Relaxed structures from a DFT study of interstitial F in amorphous In-Ga-Zn oxide (In:Ga:Zn = 1:3:2)

They can include metastable forms and reference structures, such as a clean host or a free molecule. Learned potentials proposed many of the starting structures, and made any amorphous part.

A periodic cell (FGa36In12O96Zn24, charge -1), relaxed in r2SCAN:
169
Lattice="12.9295 0 0 0 12.9295 0 0 0 12.9295" pbc="T T T"
Ga 4.039 6.598 0.021
Ga 1.039 7.792 0.07
O 1.734 11.419 0.123
O 1.97 2.013 0.497
Ga 3.775 1.984 0.622
O 6.697 1.993 0.557
O 5.469 7.601 0.619
O 0.335 6.284 0.836
O 4.663 10.496 0.761
O 4.173 0.199 0.947
In 8.382 3.363 0.933
O 6.057 5.045 0.942
Ga 7.171 6.566 1.119
O 3.213 5.635 1.345
In 11.243 6.185 1.325
Ga 10.937 9.818 1.435
O 1.506 8.751 1.61
Ga 1.311 10.6 1.741
O 10.352 12.464 1.655
O 0.312 0.546 1.803
O 7.181 12.273 1.757
O 8.638 5.145 1.954
O 4.037 3.014 2.135
Ga 4.671 4.738 2.109
Zn 1.416 5.236 2.104
O 10.717 8.037 2.09
O 12.402 10.773 2.09
Ga 6.82 1.234 2.244
Ga 1.299 2.033 2.234
O 9.217 10.034 2.157
O 8.574 1.792 2.413
In 5.014 11.719 2.492
Ga 8.838 11.778 2.478
O 7.379 7.682 2.577
O 0.572 3.61 2.686
Ga 11.903 12.643 2.699
O 2.649 11.391 2.805
Ga 9.041 8.352 3.108
F 6.511 3.254 3.206
O 11.223 5.209 3.154
Ga 2.167 8.025 3.233
O 3.917 8.455 3.413
O 5.557 0.702 3.505
Zn 5.608 7.614 3.506
O 5.04 5.698 3.596
O 11.249 1.28 3.736
O 2.251 1.379 3.745
Ga 9.274 5.012 3.677
Zn 11.906 3.404 3.809
O 1.519 6.388 3.787
Zn 4.056 2.068 3.856
Ga 9.407 1.511 4.046
Ga 1.843 12.523 4.018
O 5.451 10.723 4.24
O 9.124 12.439 4.156
O 9.46 6.813 4.29
O 0.009 12.369 4.344
O 1.572 9.348 4.382
O 9.86 3.425 4.509
Zn 11.461 6.515 4.598
O 8.927 9.408 4.698
In 3.592 9.956 4.924
In 5.893 4.492 4.969
Zn 6.976 9.878 5.124
O 7.916 4.912 5.246
O 6.434 7.988 5.289
Zn 6.221 1.188 5.366
O 8.076 1.696 5.392
Ga 12.123 0.764 5.461
O 4.889 2.74 5.489
O 2.764 11.921 5.517
O 12.45 2.673 5.627
Ga 1.442 5.805 5.555
Zn 7.97 6.883 5.624
O 12.57 5.334 5.76
O 11.626 8.061 5.784
Zn 0.398 9.034 5.781
Ga 9.433 11.748 5.857
Ga 8.543 3.321 6.133
O 2.372 4.348 6.127
Ga 9.974 8.852 6.121
O 10.576 0.226 6.338
O 7.699 11.249 6.355
O 5.274 5.501 6.714
O 3.831 8.874 6.669
O 0.581 0.59 6.804
In 1.349 2.598 6.765
Ga 11.641 3.951 6.846
O 1.236 7.269 6.77
Zn 5.18 7.519 6.762
O 10.432 10.484 6.798
Ga 1.537 11.938 6.906
Zn 4.038 3.892 7.128
O 8.956 7.697 7.109
O 0.494 10.463 7.079
O 5.908 0.552 7.188
O 10.011 3.011 7.282
O 10.709 5.44 7.503
In 12.245 6.796 7.622
Zn 4.018 0.489 7.718
O 7.384 3.484 7.666
O 3.071 2.201 7.84
Ga 7.012 12.084 7.803
Zn 9.937 1.189 7.877
Zn 2.484 8.307 7.895
O 0.024 3.507 8.165
Zn 6.395 5.149 8.342
O 2.74 12.08 8.285
O 6.231 7.672 8.385
In 11.823 10.492 8.43
Zn 6.426 2.048 8.593
Zn 9.38 4.532 8.552
O 8.473 12.893 8.583
Ga 8.068 7.602 8.7
O 11.989 8.466 8.825
O 5.951 11.153 8.991
O 4.8 4.14 9.05
O 8.061 5.82 9.301
O 3.276 7.019 9.294
O 2.268 9.463 9.525
O 10.706 0.936 9.637
O 4.772 0.964 9.57
Zn 6.142 9.253 9.552
O 12.773 6.047 9.691
Ga 0.414 4.313 9.796
Ga 2.047 11.291 9.813
Ga 3.67 5.354 9.893
O 8.073 8.99 9.871
O 0.214 11.561 9.865
O 10.491 10.911 9.972
In 3.168 2.263 10.079
O 2.237 4.17 10.089
Ga 9.507 12.44 10.075
In 12.663 0.895 10.246
Ga 5.051 12.172 10.205
O 9.972 3.961 10.314
O 7.133 1.913 10.374
Ga 12.029 7.603 10.481
Ga 3.282 8.375 10.573
O 1.724 0.893 10.685
Zn 8.743 2.589 10.941
O 10.259 7.379 10.858
O 12.657 3.06 11.006
O 4.928 9.056 11.049
O 3.488 11.586 10.981
In 9.04 5.726 11.316
O 4.549 5.581 11.497
Zn 11.883 10.966 11.471
O 0.005 8.56 11.736
In 9.031 8.928 11.718
Ga 6.11 1.44 11.797
Ga 11.116 3.567 11.774
O 5.907 12.552 11.783
O 8.904 12.714 11.773
O 4.547 2.54 11.92
O 7.764 4.133 11.971
Zn 5.858 4.31 12.029
O 12.109 12.885 12.072
O 2.709 7.648 12.184
O 9.957 2.365 12.63
O 7.355 9.915 12.562
O 10.645 9.971 12.587
O 10.654 5.071 12.681
O 8.225 7.105 12.652
Zn 7.476 11.803 12.692
Zn 0.973 0.356 12.835
Ga 5.678 9.243 12.757
Ga 3.553 11.699 12.83
Zn 10.392 0.445 12.888

A periodic cell (FGa36In12O96Zn24, charge -1), relaxed in HSE06:
169
Lattice="12.9295 0 0 0 12.9295 0 0 0 12.9295" pbc="T T T"
Ga 4.05 6.592 0.03
Ga 1.054 7.77 0.08
O 1.739 11.421 0.131
O 1.974 1.994 0.507
O 6.701 1.98 0.55
Ga 3.774 1.975 0.622
O 5.472 7.607 0.612
O 4.672 10.503 0.76
O 4.183 0.192 0.942
In 8.364 3.357 0.945
O 6.043 5.062 0.94
O 0.351 6.273 0.858
Ga 7.17 6.568 1.114
In 11.271 6.181 1.329
O 3.227 5.631 1.353
Ga 10.94 9.805 1.421
O 1.503 8.744 1.616
Ga 1.306 10.59 1.737
O 10.35 12.476 1.66
O 0.286 0.563 1.797
O 7.196 12.255 1.753
O 8.619 5.125 1.956
O 4.043 3.012 2.123
Ga 4.679 4.732 2.117
Zn 1.433 5.226 2.122
O 10.707 8.026 2.063
O 12.398 10.769 2.074
Ga 6.825 1.197 2.222
Ga 1.299 2.023 2.236
O 9.239 10.034 2.167
O 8.56 1.791 2.416
In 5.005 11.711 2.492
Ga 8.85 11.773 2.483
O 7.385 7.68 2.569
O 0.582 3.598 2.695
Ga 11.9 12.645 2.697
O 2.637 11.388 2.796
O 11.216 5.208 3.145
Ga 9.044 8.347 3.1
F 6.501 3.274 3.21
Ga 2.169 8.026 3.24
O 3.914 8.456 3.419
O 5.569 0.691 3.491
Zn 5.605 7.606 3.509
O 5.046 5.689 3.6
O 11.243 1.278 3.745
O 2.267 1.357 3.724
Ga 9.269 5.009 3.666
Zn 4.069 2.06 3.838
Zn 11.909 3.406 3.812
O 1.539 6.388 3.801
Ga 9.404 1.513 4.041
Ga 1.843 12.512 4.017
O 5.435 10.721 4.234
O 9.126 12.434 4.16
O 9.461 6.805 4.277
O 0.008 12.375 4.329
O 1.575 9.339 4.391
O 9.852 3.427 4.497
Zn 11.445 6.507 4.611
O 8.924 9.391 4.695
In 3.591 9.941 4.93
In 5.898 4.498 4.973
Zn 6.976 9.886 5.122
O 7.915 4.912 5.244
O 6.437 7.993 5.283
Zn 6.227 1.207 5.364
O 8.086 1.7 5.392
Ga 12.126 0.768 5.454
O 4.893 2.748 5.473
O 2.751 11.894 5.511
O 12.451 2.673 5.635
Ga 1.433 5.804 5.561
Zn 7.978 6.891 5.614
O 12.565 5.331 5.75
O 11.62 8.061 5.793
Zn 0.39 9.041 5.785
Ga 9.441 11.753 5.861
Ga 8.55 3.327 6.125
O 2.354 4.348 6.14
Ga 9.971 8.856 6.122
O 10.588 0.222 6.339
O 7.71 11.254 6.361
O 5.285 5.5 6.708
O 3.82 8.855 6.659
O 0.603 0.596 6.771
In 1.343 2.602 6.776
Ga 11.651 3.959 6.849
O 1.223 7.261 6.781
Zn 5.197 7.524 6.762
O 10.433 10.482 6.796
Ga 1.535 11.937 6.904
Zn 4.03 3.904 7.123
O 8.954 7.701 7.108
O 0.477 10.476 7.079
O 5.909 0.55 7.188
O 10.015 3.033 7.274
O 10.734 5.449 7.513
In 12.247 6.809 7.633
Zn 4.014 0.495 7.729
O 7.39 3.475 7.655
O 3.064 2.204 7.84
Ga 7.015 12.089 7.802
Zn 9.952 1.203 7.863
Zn 2.495 8.285 7.906
O 0.028 3.511 8.165
Zn 6.399 5.125 8.337
O 2.733 12.076 8.283
O 6.239 7.701 8.382
In 11.823 10.483 8.433
Zn 6.458 2.027 8.586
Zn 9.4 4.552 8.559
O 8.464 12.921 8.581
Ga 8.066 7.603 8.699
O 11.987 8.465 8.84
O 4.785 4.157 9.042
O 5.956 11.169 8.995
O 8.06 5.824 9.298
O 3.274 7.015 9.315
O 2.277 9.458 9.534
O 10.726 0.936 9.617
O 4.761 0.964 9.577
Zn 6.157 9.266 9.562
O 12.773 6.043 9.689
Ga 0.414 4.313 9.799
Ga 2.044 11.278 9.807
Ga 3.663 5.351 9.907
O 8.084 8.983 9.877
O 10.491 10.938 9.947
O 0.216 11.558 9.865
In 3.162 2.264 10.068
O 2.235 4.164 10.094
Ga 9.511 12.464 10.059
Ga 5.04 12.174 10.205
In 12.661 0.904 10.255
O 9.954 3.971 10.329
O 7.12 1.936 10.384
Ga 12.022 7.586 10.489
Ga 3.287 8.373 10.585
O 1.709 0.923 10.667
O 10.25 7.371 10.856
Zn 8.723 2.611 10.973
O 12.635 3.074 11.003
O 3.477 11.597 10.982
O 4.928 9.066 11.052
In 9.035 5.728 11.323
O 4.542 5.576 11.504
Zn 11.847 10.996 11.459
In 9.025 8.91 11.721
Ga 6.098 1.435 11.791
Ga 11.105 3.586 11.781
O -0.001 8.506 11.758
O 5.913 12.552 11.769
O 8.914 12.722 11.758
O 4.542 2.532 11.923
O 7.761 4.146 11.994
Zn 5.848 4.301 12.041
O 12.1 12.901 12.065
O 2.724 7.647 12.197
O 9.951 2.389 12.646
O 8.216 7.102 12.644
O 7.359 9.91 12.553
O 10.637 9.96 12.575
O 10.669 5.099 12.677
Zn 7.483 11.798 12.672
Zn 0.962 0.349 12.847
Ga 5.681 9.245 12.756
Ga 3.552 11.694 12.832
Zn 10.384 0.463 12.893
